Relaxed surfaces of MgSnAs2 (I-42d)

Miller indices refer to the conventional cell with roughly a = 6.1 Å, c = 11.9 Å. A slab's termination, or an adsorbate's site, needn't be the most stable one. Unless it was free, the lattice is the bulk crystal's, which may come from another functional.

A (110) slab with H2O added as an adsorbate (8 As, 2 H, 4 Mg, 1 O and 4 Sn atoms), relaxed in r2SCAN with the first 8 atoms held:
19
Lattice="7.3551 0 0 -2.3109 6.9827 0 0 0 20.7821" pbc="T T F"
As 2.582 6.16 5.557
As -0.012 2.597 5.76
Mg 2.344 3.694 6.335
Sn 7.054 0.085 6.411
Mg 1.564 6.889 7.885
Sn -1.064 3.418 8.009
As 3.821 2.526 8.102
As -0.942 6.049 8.115
As 0.121 2.525 10.168
As 2.706 6.046 10.199
Sn 2.601 3.405 10.265
Mg -2.125 6.862 10.379
Sn 3.341 0.073 11.904
Mg -1.11 3.466 12.288
As 3.657 2.587 12.528
As -1.126 6.096 12.722
H 0.24 1.481 13.466
H 1.106 2.735 13.521
O 0.17 2.455 13.563

A (110) slab (8 As, 4 Mg and 4 Sn atoms), relaxed in r2SCAN with the first 8 atoms held:
16
Lattice="7.3551 0 0 -2.3109 6.9827 0 0 0 20.7821" pbc="T T F"
As 2.582 6.16 5.557
As -0.012 2.597 5.76
Mg 2.344 3.694 6.335
Sn 7.054 0.085 6.411
Mg 1.564 6.889 7.885
Sn -1.064 3.418 8.009
As 3.821 2.526 8.102
As -0.942 6.049 8.115
As 0.144 2.527 10.179
As 2.734 6.046 10.17
Sn 2.617 3.413 10.274
Mg -2.112 6.889 10.399
Sn 3.375 0.082 11.874
Mg 6.024 3.695 11.947
As 3.67 2.592 12.523
As -1.099 6.162 12.729
